Relaxed surfaces of AcTiO3 (Pnma)

Miller indices refer to the conventional cell with roughly a = 5.7 Å, b = 8.0 Å, c = 5.7 Å. A slab's termination, or an adsorbate's site, needn't be the most stable one. Unless it was free, the lattice is the bulk crystal's, which may come from another functional.

A (101) slab (12 Ac, 36 O and 12 Ti atoms, net moment 9.9 μB), relaxed in r2SCAN with the first 20 atoms held:
60
Lattice="8.0036 0 0 0 8.0354 0 0 0 26.1197" pbc="T T F"
Ac 6.003 1.951 11.917
Ac 6.003 5.949 11.937
O 0.217 0.097 11.977
O 3.785 0.097 11.977
Ac 2.001 2.026 12.032
O 4.219 3.879 11.972
O 7.786 3.879 11.972
Ac 2.001 6.063 12.013
O 6.003 0.18 13.782
O 2.001 4.181 13.765
O 4.219 5.984 13.866
O 7.786 5.984 13.866
Ti 0 3.977 13.983
Ti 4.002 3.977 13.983
Ti 0 7.994 13.983
Ti 4.002 7.994 13.983
O 0.217 1.969 14.101
O 3.785 1.969 14.101
O 6.003 3.773 14.202
O 2.001 7.774 14.185
Ac 6.003 5.614 7.69
Ac 6.003 1.407 7.917
O 0.395 4.374 7.943
O 3.607 4.374 7.943
O 4.434 7.582 7.928
O 7.571 7.582 7.928
Ac 2.001 6.337 7.966
Ac 2.001 2.481 8.051
O 2.001 0.287 9.619
O 4.222 2.016 9.685
O 7.783 2.016 9.685
O 6.003 4.284 9.738
Ti 4.007 4.062 9.929
Ti 7.999 4.062 9.929
Ti 4.004 8.002 9.933
Ti 8.001 8.002 9.933
O 2.001 3.773 10.25
O 0.25 6.033 10.187
O 3.752 6.033 10.187
O 6.003 7.921 10.309
O 0.145 4.049 15.937
O 3.857 4.049 15.937
O 4.148 7.918 15.937
O 7.858 7.918 15.937
Ac 6.003 1.942 16.112
Ac 6.003 5.935 16.119
Ac 2.001 1.943 16.15
Ac 2.001 5.988 16.17
O 6.003 3.963 17.732
O 4.02 1.953 17.786
O 7.986 1.953 17.786
O 2.001 7.989 17.752
O 2.001 3.944 17.941
Ti 0.029 3.968 17.862
Ti 3.973 3.968 17.862
O 0.004 5.969 17.872
O 3.998 5.969 17.872
Ti 4.046 7.965 17.866
O 6.003 7.963 17.939
Ti 7.96 7.965 17.866
